Relaxed structures from a DFT study of P substituting for Al at the coincidence interface of NiAl(110) with Ta-terminated WC-type TaN(0001)

They can include metastable forms and reference structures, such as a clean host or a free molecule. Learned potentials proposed many of the starting structures, and made any amorphous part.

A slab (Al77N60Ni78PTa80), relaxed in r2SCAN with the first 66 atoms held:
296
Lattice="-8.5906 8.0993 0 -5.7271 -12.149 0 0 0 34.22" pbc="T T F"
N -5.776 -12.077 13.678
N -7.926 -10.06 13.691
N -5.057 -9.253 13.666
N -7.192 -7.238 13.715
N -4.347 -6.405 13.658
N -9.377 -5.212 13.719
N -6.496 -4.389 13.7
N -3.619 -3.574 13.664
N -11.529 -3.186 13.681
N -8.662 -2.391 13.712
N -5.774 -1.571 13.706
N -2.891 -0.736 13.701
N -10.801 -0.348 13.687
N -7.946 0.446 13.712
N -5.075 1.257 13.721
N -10.095 2.502 13.665
N -7.24 3.281 13.685
N -4.354 4.089 13.689
N -9.35 5.323 13.689
N -6.504 6.116 13.692
Ta -6.258 -10.439 15.127
Ta -10.57 -6.49 15.116
Ta -4.807 -4.744 15.087
Ta -12.706 -4.4 15.136
Ta -1.972 -3.976 15.134
Ta -4.045 -1.955 15.143
Ta -12.017 -1.556 15.139
Ta -1.183 -1.141 15.142
Ta -11.3 1.288 15.13
Ta -8.502 2.066 15.136
Ta -8.389 -8.433 15.154
Ta -5.473 -7.631 15.151
Ta -7.681 -5.612 15.211
Ta -9.924 -3.611 15.167
Ta -6.971 -2.798 15.161
Ta -9.159 -0.771 15.153
Ta -6.274 0.002 15.209
Ta -3.388 0.92 15.209
Ta -5.632 2.887 15.154
Ta -7.689 4.861 15.161
Ni -6.776 -7.657 17.292
Ni -6.16 -3.87 17.343
Ni -3.618 -3.742 17.341
Ni -8.66 -3.427 17.311
Ni -9.226 4.608 17.335
Al -5 -9.488 17.447
Ni -9.249 -7.402 17.401
Al -4.876 -5.99 17.439
Ni -12.14 -3.371 17.392
Ni -11.786 0.283 17.415
Ni -0.622 0.339 17.368
Ni -8.971 0.642 17.386
Ni -6.026 4.74 17.429
Al -7.783 -9.829 17.483
Al -10.506 -5.218 17.467
Al -10.401 -1.681 17.462
Al -2.237 -1.731 17.526
Al -7.613 -1.33 17.498
Al -10.517 2.52 17.458
Al -7.501 2.811 17.491
Al -7.726 6.531 17.461
Al -5.051 -1.598 17.575
Ni -3.52 0.257 17.595
Ni -6.215 0.777 17.558
Al -4.656 2.576 17.6
Al -7.745 -5.571 17.841
P -9.32 5.265 4.7
Ta -6.266 -10.464 6.511
Ta -8.399 -8.446 6.517
Ta -5.549 -7.644 6.507
Ta -10.531 -6.428 6.516
Ta -7.689 -5.615 6.509
Ta -4.84 -4.818 6.509
Ta -12.691 -4.395 6.507
Ta -1.996 -4.027 6.471
Ta -9.838 -3.591 6.506
Ta -6.972 -2.779 6.508
Ta -4.127 -1.967 6.509
Ta -11.993 -1.574 6.502
Ta -1.257 -1.128 6.474
Ta -9.122 -0.752 6.507
Ta -6.256 0.062 6.51
Ta -3.393 0.876 6.515
Ta -11.283 1.254 6.506
Ta -8.402 2.068 6.501
Ta -5.52 2.889 6.516
Ta -7.639 4.903 6.478
N -9.36 5.318 7.931
N -5.777 -12.087 7.976
N -7.93 -10.066 7.983
N -5.067 -9.26 7.975
N -10.071 -8.045 7.986
N -7.214 -7.233 7.982
N -4.355 -6.428 7.974
N -12.209 -6.014 7.98
N -9.357 -5.209 7.982
N -6.503 -4.399 7.979
N -3.651 -3.588 7.975
N -11.511 -3.191 7.97
N -8.645 -2.376 7.975
N -5.778 -1.563 7.974
N -2.928 -0.748 7.979
N -10.794 -0.355 7.972
N -7.929 0.465 7.97
N -5.064 1.271 7.984
N -10.078 2.473 7.973
N -7.204 3.285 7.98
Ta -6.262 -10.471 9.381
Ta -8.408 -8.446 9.391
Ta -5.547 -7.636 9.381
Ta -10.554 -6.424 9.388
Ta -7.694 -5.61 9.39
Ta -4.832 -4.801 9.378
Ta -12.704 -4.399 9.376
Ta -1.967 -3.992 9.361
Ta -9.84 -3.588 9.385
Ta -6.979 -2.776 9.386
Ta -4.114 -1.965 9.38
Ta -11.988 -1.564 9.377
Ta -1.25 -1.157 9.366
Ta -9.125 -0.754 9.382
Ta -6.261 0.057 9.389
Ta -3.398 0.868 9.391
Ta -11.273 1.271 9.375
Ta -8.409 2.081 9.376
Ta -5.545 2.89 9.39
Ta -7.691 4.915 9.369
N -5.782 -12.093 10.821
N -7.933 -10.067 10.834
N -5.066 -9.256 10.822
N -7.216 -7.228 10.837
N -4.352 -6.421 10.819
N -9.359 -5.21 10.837
N -6.506 -4.398 10.833
N -3.634 -3.581 10.817
N -11.509 -3.186 10.826
N -8.648 -2.375 10.834
N -5.784 -1.562 10.835
N -2.917 -0.749 10.83
N -10.793 -0.35 10.823
N -7.93 0.457 10.832
N -5.068 1.266 10.84
N -10.078 2.488 10.816
N -7.217 3.292 10.828
N -4.352 4.1 10.836
N -9.361 5.324 10.813
N -6.5 6.126 10.825
Ta -4.83 -4.794 12.25
Ta -1.963 -3.984 12.249
Ta -6.259 -10.467 12.261
Ta -8.408 -8.447 12.276
Ta -5.544 -7.629 12.263
Ta -10.557 -6.429 12.269
Ta -7.693 -5.612 12.294
Ta -12.704 -4.401 12.261
Ta -9.843 -3.593 12.277
Ta -6.981 -2.777 12.279
Ta -4.109 -1.957 12.269
Ta -11.988 -1.562 12.261
Ta -1.246 -1.151 12.263
Ta -9.127 -0.759 12.274
Ta -6.261 0.052 12.289
Ta -3.396 0.869 12.287
Ta -11.273 1.277 12.255
Ta -8.413 2.076 12.265
Ta -5.549 2.88 12.278
Ta -7.695 4.913 12.263
Ni -3.431 -5.668 19.428
Al -13.471 -3.556 19.445
Ni -11.996 -1.538 19.419
Ni -6.354 -9.67 19.486
Al -4.867 -7.68 19.481
Al -10.548 -7.562 19.54
Ni -11.958 -5.509 19.453
Al -4.849 -3.608 19.505
Al -2.025 -3.603 19.468
Al -10.519 -3.49 19.486
Ni -9.027 -1.501 19.505
Al -2.007 0.431 19.515
Al -10.5 0.482 19.457
Al -7.67 0.565 19.531
Ni -9.092 2.553 19.458
Al -7.683 4.613 19.467
Ni -9.188 6.553 19.46
Al -7.746 -7.627 19.557
Ni -6.199 -5.626 19.613
Al -7.635 -3.531 19.555
Ni -3.505 -1.565 19.592
Ni -6.276 -1.494 19.62
Al -4.857 0.512 19.599
Ni -3.383 2.495 19.6
Ni -6.219 2.583 19.571
Ni -9.198 -5.551 19.655
Al -4.841 -9.626 21.492
Ni -6.254 -7.584 21.539
Ni -9.134 -3.567 21.547
Ni -12.024 -3.532 21.472
Ni -3.403 -3.521 21.538
Al -10.561 -1.534 21.496
Al -1.971 -1.531 21.548
Ni -11.97 0.474 21.475
Ni -9.138 0.497 21.531
Ni -0.548 0.495 21.515
Al -10.567 2.524 21.499
Al -7.726 2.539 21.547
Ni -6.292 4.533 21.533
Ni -9.15 4.551 21.486
Al -7.718 6.575 21.502
Al -7.688 -9.619 21.572
Ni -9.144 -7.575 21.586
Al -10.618 -5.563 21.578
Al -7.686 -5.572 21.579
Al -4.781 -5.584 21.565
Ni -6.234 -3.566 21.581
Al -7.705 -1.528 21.582
Al -4.846 -1.518 21.614
Ni -6.285 0.524 21.598
Ni -3.397 0.496 21.59
Al -4.833 2.533 21.59
Al -4.809 -7.587 23.538
Al -10.592 -3.558 23.541
Al -13.428 -3.546 23.531
Ni -12 -1.531 23.542
Al -10.575 0.496 23.542
Ni -6.239 -9.599 23.561
Al -7.682 -7.585 23.571
Ni -12.036 -5.589 23.571
Ni -9.147 -5.577 23.59
Ni -6.239 -5.554 23.59
Ni -3.369 -5.556 23.592
Al -7.705 -3.551 23.569
Al -4.796 -3.536 23.603
Al -1.962 -3.538 23.577
Ni -9.162 -1.543 23.562
Ni -6.276 -1.53 23.604
Ni -3.369 -1.498 23.616
Al -7.726 0.493 23.573
Al -4.839 0.512 23.591
Al -1.954 0.522 23.574
Ni -9.167 2.517 23.585
Ni -6.3 2.519 23.585
Ni -3.397 2.552 23.584
Al -7.743 4.548 23.564
Al -4.865 4.551 23.571
Ni -9.137 6.591 23.587
Ni -6.251 -11.63 25.562
Al -7.687 -9.607 25.587
Al -4.828 -9.612 25.583
Ni -9.139 -7.589 25.562
Ni -6.239 -7.582 25.559
Al -10.585 -5.575 25.588
Al -7.7 -5.571 25.593
Al -4.825 -5.56 25.589
Ni -9.154 -3.557 25.555
Ni -12.012 -3.545 25.557
Ni -6.274 -3.543 25.567
Ni -3.368 -3.529 25.644
Al -10.576 -1.526 25.579
Al -7.722 -1.526 25.593
Al -4.842 -1.513 25.597
Ni -11.989 0.502 25.556
Ni -9.155 0.496 25.561
Ni -6.288 0.503 25.579
Ni -3.392 0.515 25.567
Al -7.715 2.525 25.586
Al -4.842 2.527 25.595
Ni -6.287 4.542 25.564
Ni -9.153 4.557 25.634
Al -7.699 6.578 25.586
Al -1.958 -1.522 25.661
Al -10.566 2.547 25.652
Ni -6.263 -9.615 27.498
Ni -11.99 -5.568 27.513
Ni -9.145 -5.572 27.496
Ni -6.275 -5.565 27.503
Ni -3.493 -5.594 27.511
Ni -11.991 -1.513 27.5
Ni -9.149 -1.519 27.5
Ni -6.289 -1.517 27.507
Ni -3.494 -1.48 27.507
Ni -9.051 2.5 27.51
Ni -6.275 2.529 27.506
Ni -3.398 2.533 27.495
Ni -9.028 6.623 27.511
Al -7.696 -7.594 27.674
Al -4.84 -7.596 27.694
Al -13.414 -3.528 27.697
Al -10.57 -3.543 27.683
Al -7.718 -3.544 27.681
Al -4.859 -3.538 27.678
Al -10.572 0.514 27.677
Al -7.711 0.497 27.698
Al -4.844 0.517 27.692
Al -1.965 0.508 27.674
Al -4.837 4.55 27.681
Al -7.686 4.557 27.684

A slab (Al77N60Ni78PTa80), relaxed in r2SCAN with the first 66 atoms held:
296
Lattice="-8.5906 8.0993 0 -5.7271 -12.149 0 0 0 34.22" pbc="T T F"
N -5.776 -12.077 13.678
N -7.926 -10.06 13.691
N -5.057 -9.253 13.666
N -7.192 -7.238 13.715
N -4.347 -6.405 13.658
N -9.377 -5.212 13.719
N -6.496 -4.389 13.7
N -3.619 -3.574 13.664
N -11.529 -3.186 13.681
N -8.662 -2.391 13.712
N -5.774 -1.571 13.706
N -2.891 -0.736 13.701
N -10.801 -0.348 13.687
N -7.946 0.446 13.712
N -5.075 1.257 13.721
N -10.095 2.502 13.665
N -7.24 3.281 13.685
N -4.354 4.089 13.689
N -9.35 5.323 13.689
N -6.504 6.116 13.692
Ta -6.258 -10.439 15.127
Ta -10.57 -6.49 15.116
Ta -4.807 -4.744 15.087
Ta -12.706 -4.4 15.136
Ta -1.972 -3.976 15.134
Ta -4.045 -1.955 15.143
Ta -12.017 -1.556 15.139
Ta -1.183 -1.141 15.142
Ta -11.3 1.288 15.13
Ta -8.502 2.066 15.136
Ta -8.389 -8.433 15.154
Ta -5.473 -7.631 15.151
Ta -7.681 -5.612 15.211
Ta -9.924 -3.611 15.167
Ta -6.971 -2.798 15.161
Ta -9.159 -0.771 15.153
Ta -6.274 0.002 15.209
Ta -3.388 0.92 15.209
Ta -5.632 2.887 15.154
Ta -7.689 4.861 15.161
Ni -6.776 -7.657 17.292
Ni -6.16 -3.87 17.343
Ni -3.618 -3.742 17.341
Ni -8.66 -3.427 17.311
Ni -9.226 4.608 17.335
Al -5 -9.488 17.447
Ni -9.249 -7.402 17.401
Al -4.876 -5.99 17.439
Ni -12.14 -3.371 17.392
Ni -11.786 0.283 17.415
Ni -0.622 0.339 17.368
Ni -8.971 0.642 17.386
Ni -6.026 4.74 17.429
Al -7.783 -9.829 17.483
Al -10.506 -5.218 17.467
Al -10.401 -1.681 17.462
Al -2.237 -1.731 17.526
Al -7.613 -1.33 17.498
Al -10.517 2.52 17.458
Al -7.501 2.811 17.491
Al -7.726 6.531 17.461
Al -5.051 -1.598 17.575
Ni -3.52 0.257 17.595
Ni -6.215 0.777 17.558
Al -4.656 2.576 17.6
Al -7.745 -5.571 17.841
Ta -6.259 -10.475 6.502
Ta -8.406 -8.45 6.507
Ta -5.543 -7.64 6.501
Ta -10.552 -6.427 6.506
Ta -7.691 -5.615 6.507
Ta -4.828 -4.804 6.501
Ta -12.7 -4.402 6.502
Ta -1.963 -3.995 6.499
Ta -9.836 -3.591 6.506
Ta -6.975 -2.78 6.508
Ta -4.111 -1.969 6.505
Ta -11.984 -1.566 6.501
Ta -1.247 -1.16 6.502
Ta -9.12 -0.757 6.506
Ta -6.258 0.053 6.51
Ta -3.395 0.865 6.508
Ta -11.269 1.269 6.498
Ta -8.404 2.078 6.503
Ta -5.542 2.887 6.508
Ta -7.688 4.913 6.503
N -5.781 -12.094 7.97
N -7.931 -10.069 7.975
N -5.066 -9.259 7.969
N -7.216 -7.233 7.974
N -4.35 -6.424 7.968
N -12.224 -6.021 7.972
N -9.361 -5.211 7.977
N -6.501 -4.399 7.975
N -3.635 -3.587 7.969
N -11.507 -3.186 7.971
N -8.646 -2.376 7.977
N -5.784 -1.565 7.978
N -2.919 -0.753 7.974
N -10.791 -0.351 7.97
N -7.929 0.458 7.976
N -5.066 1.268 7.979
N -10.076 2.485 7.968
N -7.213 3.293 7.974
N -4.351 4.103 7.976
N -9.36 5.32 7.969
Ta -6.262 -10.47 9.375
Ta -8.41 -8.447 9.383
Ta -5.547 -7.635 9.375
Ta -10.557 -6.424 9.382
Ta -7.695 -5.612 9.386
Ta -4.831 -4.8 9.373
Ta -12.704 -4.398 9.376
Ta -1.966 -3.99 9.371
Ta -9.841 -3.589 9.383
Ta -6.979 -2.778 9.385
Ta -4.115 -1.965 9.38
Ta -11.988 -1.562 9.374
Ta -1.25 -1.155 9.377
Ta -9.125 -0.754 9.382
Ta -6.262 0.056 9.388
Ta -3.399 0.868 9.386
Ta -11.272 1.273 9.371
Ta -8.409 2.08 9.378
Ta -5.546 2.889 9.384
Ta -7.693 4.916 9.377
N -5.781 -12.09 10.819
N -7.933 -10.067 10.829
N -5.067 -9.255 10.819
N -7.217 -7.228 10.832
N -4.351 -6.42 10.815
N -9.36 -5.211 10.835
N -6.505 -4.399 10.831
N -3.635 -3.581 10.817
N -11.51 -3.185 10.825
N -8.648 -2.376 10.833
N -5.784 -1.563 10.835
N -2.918 -0.748 10.83
N -10.794 -0.349 10.822
N -7.93 0.457 10.833
N -5.067 1.267 10.838
N -10.078 2.487 10.817
N -7.216 3.291 10.828
N -4.353 4.099 10.831
N -9.361 5.325 10.821
N -6.5 6.127 10.824
Ta -4.83 -4.795 12.249
Ta -6.259 -10.466 12.258
Ta -8.408 -8.447 12.273
Ta -5.544 -7.629 12.26
Ta -10.557 -6.43 12.267
Ta -7.693 -5.613 12.292
Ta -12.704 -4.401 12.26
Ta -1.963 -3.984 12.252
Ta -9.843 -3.593 12.276
Ta -6.981 -2.778 12.278
Ta -4.11 -1.957 12.269
Ta -11.989 -1.561 12.259
Ta -1.245 -1.15 12.266
Ta -9.127 -0.759 12.273
Ta -6.261 0.051 12.289
Ta -3.396 0.869 12.286
Ta -11.273 1.276 12.254
Ta -8.413 2.075 12.265
Ta -5.548 2.88 12.277
Ta -7.694 4.914 12.265
Ni -3.433 -5.673 19.428
Al -13.468 -3.56 19.445
Ni -11.994 -1.539 19.422
Ni -6.353 -9.679 19.489
Al -4.87 -7.685 19.48
Al -10.544 -7.569 19.54
Ni -11.953 -5.513 19.454
Al -4.855 -3.615 19.501
Al -2.025 -3.608 19.464
Al -10.516 -3.493 19.487
Ni -9.026 -1.502 19.51
Al -2.008 0.424 19.515
Al -10.498 0.479 19.457
Al -7.668 0.56 19.531
Ni -9.087 2.551 19.455
Al -7.676 4.609 19.463
Ni -9.185 6.547 19.459
Al -7.749 -7.637 19.556
Ni -6.206 -5.633 19.614
Al -7.64 -3.537 19.557
Ni -3.509 -1.573 19.588
Ni -6.281 -1.503 19.621
Al -4.86 0.503 19.599
Ni -3.386 2.482 19.604
Ni -6.215 2.577 19.573
Ni -9.196 -5.557 19.657
Al -4.84 -9.637 21.493
Ni -6.259 -7.598 21.539
Ni -12.017 -3.542 21.473
Ni -3.411 -3.534 21.525
Al -10.559 -1.544 21.499
Al -1.972 -1.543 21.539
Ni -11.972 0.465 21.476
Ni -9.132 0.486 21.534
Ni -0.543 0.483 21.514
Al -10.564 2.514 21.491
Al -7.717 2.527 21.544
Ni -9.139 4.542 21.472
Ni -6.283 4.522 21.533
Al -7.707 6.566 21.495
Al -7.689 -9.632 21.573
Ni -9.144 -7.588 21.589
Al -10.614 -5.575 21.583
Al -7.689 -5.585 21.585
Al -4.791 -5.598 21.559
Ni -9.134 -3.578 21.552
Ni -6.243 -3.579 21.582
Al -7.705 -1.539 21.59
Al -4.855 -1.53 21.611
Ni -6.285 0.51 21.605
Ni -3.403 0.483 21.591
Al -4.832 2.519 21.597
Al -4.813 -7.603 23.542
Al -13.423 -3.563 23.535
Al -10.594 -3.576 23.55
Al -1.96 -3.557 23.539
Ni -12 -1.547 23.542
Al -10.576 0.476 23.534
Ni -6.239 -9.618 23.559
Al -7.679 -7.603 23.579
Ni -12.033 -5.608 23.579
Ni -9.146 -5.595 23.599
Ni -6.241 -5.57 23.599
Ni -3.388 -5.574 23.563
Al -7.711 -3.567 23.576
Al -4.806 -3.552 23.598
Ni -9.165 -1.56 23.571
Ni -6.274 -1.546 23.618
Ni -3.389 -1.516 23.593
Al -7.723 0.474 23.588
Al -4.839 0.493 23.605
Al -1.951 0.506 23.563
Ni -9.147 2.496 23.562
Ni -6.298 2.498 23.598
Ni -3.393 2.532 23.592
Al -7.732 4.528 23.559
Al -4.857 4.531 23.579
Ni -9.114 6.572 23.557
Al -10.567 2.482 25.547
Al -7.674 -9.627 25.597
Al -4.827 -9.634 25.583
Ni -9.127 -7.615 25.573
Ni -6.23 -7.596 25.572
Al -10.586 -5.603 25.599
Al -7.699 -5.588 25.605
Al -4.808 -5.569 25.616
Ni -12.019 -3.576 25.571
Ni -9.164 -3.576 25.566
Ni -6.28 -3.559 25.569
Ni -3.337 -3.55 25.632
Al -10.588 -1.551 25.591
Al -7.727 -1.544 25.605
Al -4.824 -1.536 25.636
Al -1.949 -1.504 25.55
Ni -11.993 0.486 25.563
Ni -9.167 0.478 25.577
Ni -6.286 0.479 25.598
Ni -3.375 0.485 25.581
Ni -0.519 0.489 25.568
Al -7.727 2.501 25.622
Al -4.834 2.499 25.607
Ni -9.176 4.529 25.624
Ni -6.283 4.512 25.564
Al -7.714 6.543 25.613
Ni -6.236 -9.639 27.511
Ni -11.999 -5.605 27.52
Ni -9.146 -5.597 27.504
Ni -6.267 -5.579 27.51
Ni -3.321 -5.474 27.53
P -1.959 -3.563 27.539
Ni -3.3 -1.643 27.524
Ni -12.017 -1.539 27.513
Ni -9.164 -1.534 27.51
Ni -6.305 -1.529 27.518
Ni -6.26 2.489 27.517
Ni -3.382 2.497 27.504
Ni -9.225 2.604 27.529
Ni -9.197 6.453 27.531
Al -7.683 -7.616 27.682
Al -4.811 -7.574 27.689
Al -13.442 -3.6 27.694
Al -10.584 -3.57 27.692
Al -7.733 -3.563 27.689
Al -4.908 -3.548 27.673
Al -10.583 0.487 27.687
Al -7.739 0.509 27.691
Al -4.811 0.452 27.682
Al -1.953 0.485 27.682
Al -7.636 4.517 27.681
Al -4.821 4.518 27.687

A slab (Al77N60Ni78PTa80), relaxed in r2SCAN with the first 66 atoms held:
296
Lattice="-8.5906 8.0993 0 -5.7271 -12.149 0 0 0 34.22" pbc="T T F"
N -5.776 -12.077 13.678
N -7.926 -10.06 13.691
N -5.057 -9.253 13.666
N -7.192 -7.238 13.715
N -4.347 -6.405 13.658
N -9.377 -5.212 13.719
N -6.496 -4.389 13.7
N -3.619 -3.574 13.664
N -11.529 -3.186 13.681
N -8.662 -2.391 13.712
N -5.774 -1.571 13.706
N -2.891 -0.736 13.701
N -10.801 -0.348 13.687
N -7.946 0.446 13.712
N -5.075 1.257 13.721
N -10.095 2.502 13.665
N -7.24 3.281 13.685
N -4.354 4.089 13.689
N -9.35 5.323 13.689
N -6.504 6.116 13.692
Ta -6.258 -10.439 15.127
Ta -10.57 -6.49 15.116
Ta -4.807 -4.744 15.087
Ta -12.706 -4.4 15.136
Ta -1.972 -3.976 15.134
Ta -4.045 -1.955 15.143
Ta -12.017 -1.556 15.139
Ta -1.183 -1.141 15.142
Ta -11.3 1.288 15.13
Ta -8.502 2.066 15.136
Ta -8.389 -8.433 15.154
Ta -5.473 -7.631 15.151
Ta -7.681 -5.612 15.211
Ta -9.924 -3.611 15.167
Ta -6.971 -2.798 15.161
Ta -9.159 -0.771 15.153
Ta -6.274 0.002 15.209
Ta -3.388 0.92 15.209
Ta -5.632 2.887 15.154
Ta -7.689 4.861 15.161
Ni -6.776 -7.657 17.292
Ni -6.16 -3.87 17.343
Ni -3.618 -3.742 17.341
Ni -8.66 -3.427 17.311
Ni -9.226 4.608 17.335
Al -5 -9.488 17.447
Ni -9.249 -7.402 17.401
Al -4.876 -5.99 17.439
Ni -12.14 -3.371 17.392
Ni -11.786 0.283 17.415
Ni -0.622 0.339 17.368
Ni -8.971 0.642 17.386
Ni -6.026 4.74 17.429
Al -7.783 -9.829 17.483
Al -10.506 -5.218 17.467
Al -10.401 -1.681 17.462
Al -2.237 -1.731 17.526
Al -7.613 -1.33 17.498
Al -10.517 2.52 17.458
Al -7.501 2.811 17.491
Al -7.726 6.531 17.461
Al -5.051 -1.598 17.575
Ni -3.52 0.257 17.595
Ni -6.215 0.777 17.558
Al -4.656 2.576 17.6
Al -7.745 -5.571 17.841
Ta -6.259 -10.475 6.501
Ta -8.407 -8.45 6.506
Ta -5.543 -7.639 6.5
Ta -10.553 -6.426 6.506
Ta -7.691 -5.615 6.507
Ta -4.828 -4.804 6.5
Ta -12.7 -4.402 6.501
Ta -1.963 -3.994 6.498
Ta -9.837 -3.591 6.506
Ta -6.975 -2.78 6.507
Ta -4.111 -1.969 6.504
Ta -11.984 -1.566 6.5
Ta -1.247 -1.16 6.501
Ta -9.12 -0.757 6.505
Ta -6.258 0.054 6.509
Ta -3.395 0.865 6.507
Ta -11.269 1.269 6.498
Ta -8.404 2.078 6.503
Ta -5.541 2.887 6.508
Ta -7.688 4.912 6.502
N -5.781 -12.094 7.969
N -7.931 -10.069 7.974
N -5.066 -9.259 7.968
N -7.216 -7.233 7.974
N -4.351 -6.423 7.967
N -12.224 -6.021 7.971
N -9.361 -5.211 7.976
N -6.501 -4.399 7.974
N -3.635 -3.587 7.969
N -11.508 -3.186 7.97
N -8.646 -2.376 7.976
N -5.784 -1.565 7.977
N -2.919 -0.753 7.973
N -10.791 -0.351 7.969
N -7.929 0.458 7.975
N -5.067 1.268 7.979
N -10.076 2.485 7.967
N -7.213 3.293 7.973
N -4.351 4.103 7.976
N -9.36 5.321 7.968
Ta -6.262 -10.47 9.374
Ta -8.41 -8.447 9.383
Ta -5.547 -7.635 9.374
Ta -10.557 -6.424 9.381
Ta -7.695 -5.612 9.385
Ta -4.831 -4.799 9.372
Ta -12.704 -4.398 9.375
Ta -1.966 -3.99 9.371
Ta -9.841 -3.589 9.383
Ta -6.979 -2.777 9.385
Ta -4.115 -1.965 9.379
Ta -11.989 -1.562 9.373
Ta -1.25 -1.155 9.376
Ta -9.125 -0.754 9.382
Ta -6.262 0.056 9.388
Ta -3.399 0.868 9.385
Ta -11.272 1.273 9.371
Ta -8.409 2.08 9.377
Ta -5.547 2.889 9.384
Ta -7.693 4.916 9.377
N -5.781 -12.09 10.819
N -7.933 -10.067 10.828
N -5.068 -9.255 10.818
N -7.217 -7.228 10.832
N -4.352 -6.42 10.814
N -9.36 -5.211 10.835
N -6.506 -4.399 10.83
N -3.635 -3.581 10.817
N -11.51 -3.185 10.824
N -8.649 -2.376 10.833
N -5.784 -1.563 10.835
N -2.918 -0.748 10.83
N -10.794 -0.349 10.821
N -7.93 0.457 10.832
N -5.067 1.267 10.838
N -10.078 2.487 10.817
N -7.216 3.291 10.827
N -4.353 4.099 10.83
N -9.361 5.325 10.821
N -6.5 6.127 10.824
Ta -4.83 -4.795 12.248
Ta -6.259 -10.466 12.258
Ta -8.408 -8.447 12.273
Ta -5.544 -7.629 12.26
Ta -10.557 -6.43 12.266
Ta -7.693 -5.613 12.291
Ta -12.704 -4.401 12.26
Ta -1.963 -3.984 12.252
Ta -9.843 -3.593 12.276
Ta -6.981 -2.778 12.278
Ta -4.11 -1.957 12.269
Ta -11.989 -1.561 12.259
Ta -1.246 -1.15 12.265
Ta -9.127 -0.759 12.273
Ta -6.261 0.051 12.288
Ta -3.396 0.869 12.285
Ta -11.273 1.276 12.253
Ta -8.413 2.075 12.265
Ta -5.548 2.88 12.276
Ta -7.694 4.914 12.265
Ni -3.434 -5.674 19.426
Al -13.468 -3.562 19.445
Ni -11.998 -1.54 19.424
Ni -6.354 -9.675 19.484
Al -4.871 -7.684 19.479
Al -10.548 -7.568 19.541
Ni -11.957 -5.515 19.455
Al -4.857 -3.613 19.497
Al -2.025 -3.61 19.455
Al -10.522 -3.495 19.49
Ni -9.028 -1.506 19.509
Al -2.008 0.425 19.514
Al -10.499 0.474 19.455
Al -7.665 0.554 19.534
Ni -9.083 2.545 19.452
Al -7.675 4.609 19.461
Ni -9.186 6.547 19.47
Al -7.748 -7.632 19.555
Ni -6.205 -5.63 19.612
Al -7.64 -3.536 19.557
Ni -3.505 -1.572 19.597
Ni -6.275 -1.504 19.626
Al -4.859 0.503 19.599
Ni -3.385 2.489 19.6
Ni -6.216 2.576 19.575
Ni -9.199 -5.557 19.652
Al -4.842 -9.638 21.496
Ni -6.259 -7.591 21.534
Ni -12.03 -3.552 21.481
Ni -9.137 -3.58 21.548
Ni -3.411 -3.543 21.505
Al -10.566 -1.55 21.503
Ni -11.976 0.458 21.471
Ni -9.136 0.477 21.53
Ni -0.542 0.485 21.504
Al -10.566 2.499 21.482
Al -7.716 2.519 21.546
Ni -9.141 4.527 21.45
Ni -6.29 4.523 21.537
Al -7.726 6.561 21.518
Al -7.689 -9.623 21.567
Ni -9.143 -7.581 21.585
Al -10.615 -5.575 21.58
Al -7.686 -5.581 21.582
Al -4.791 -5.599 21.56
Ni -6.235 -3.571 21.582
Al -7.709 -1.542 21.586
Al -4.833 -1.53 21.633
Al -1.97 -1.545 21.555
Ni -6.274 0.502 21.612
Ni -3.404 0.485 21.584
Al -4.832 2.521 21.599
Al -4.815 -7.606 23.542
Al -13.435 -3.573 23.545
Al -10.59 -3.576 23.548
Al -1.961 -3.6 23.486
Al -10.582 0.479 23.542
Al -1.949 0.542 23.524
Ni -6.236 -9.621 23.563
Al -7.679 -7.607 23.577
Ni -12.027 -5.608 23.57
Ni -9.138 -5.599 23.595
Ni -6.239 -5.57 23.599
Ni -3.386 -5.58 23.567
Al -7.712 -3.568 23.575
Al -4.804 -3.545 23.588
Ni -9.172 -1.554 23.575
Ni -12.005 -1.547 23.556
Ni -6.291 -1.545 23.604
Al -7.732 0.477 23.58
Al -4.826 0.484 23.611
Ni -9.157 2.491 23.564
Ni -6.298 2.495 23.602
Ni -3.396 2.529 23.598
Al -7.735 4.532 23.55
Al -4.857 4.528 23.579
Ni -3.302 -1.519 23.698
Ni -9.191 6.569 23.67
Al -4.843 -9.66 25.587
Al -7.678 -9.644 25.598
Ni -9.126 -7.628 25.575
Ni -6.234 -7.61 25.569
Al -10.57 -5.608 25.596
Al -7.695 -5.595 25.606
Al -4.804 -5.557 25.596
Ni -12.001 -3.572 25.567
Ni -9.158 -3.58 25.57
Ni -6.279 -3.565 25.575
Ni -3.312 -3.462 25.567
Al -10.585 -1.546 25.594
Al -7.738 -1.545 25.602
Al -4.899 -1.529 25.609
P -1.951 -1.535 25.591
Ni -3.304 0.4 25.578
Ni -0.591 0.401 25.573
Ni -11.999 0.49 25.57
Ni -9.169 0.489 25.58
Ni -6.31 0.489 25.58
Al -10.571 2.528 25.597
Al -7.743 2.528 25.599
Al -4.826 2.479 25.605
Ni -6.282 4.508 25.57
Ni -9.21 4.619 25.563
Al -7.644 6.546 25.597
Ni -3.298 -1.534 27.386
Ni -9.214 6.557 27.397
Ni -6.255 -9.64 27.515
Ni -11.989 -5.605 27.52
Ni -9.14 -5.601 27.509
Ni -6.242 -5.577 27.502
Ni -3.4 -5.587 27.523
Ni -12.015 -1.554 27.509
Ni -9.158 -1.548 27.515
Ni -6.304 -1.54 27.514
Ni -9.153 2.501 27.523
Ni -6.286 2.5 27.496
Ni -3.389 2.508 27.508
Al -7.686 -7.608 27.677
Al -4.833 -7.612 27.692
Al -13.439 -3.585 27.676
Al -10.576 -3.575 27.696
Al -7.711 -3.573 27.689
Al -4.816 -3.541 27.661
Al -10.582 0.473 27.695
Al -7.718 0.481 27.697
Al -4.825 0.474 27.657
Al -7.724 4.533 27.67
Al -4.843 4.517 27.684
Al -1.972 -3.606 27.796
Al -1.964 0.531 27.793
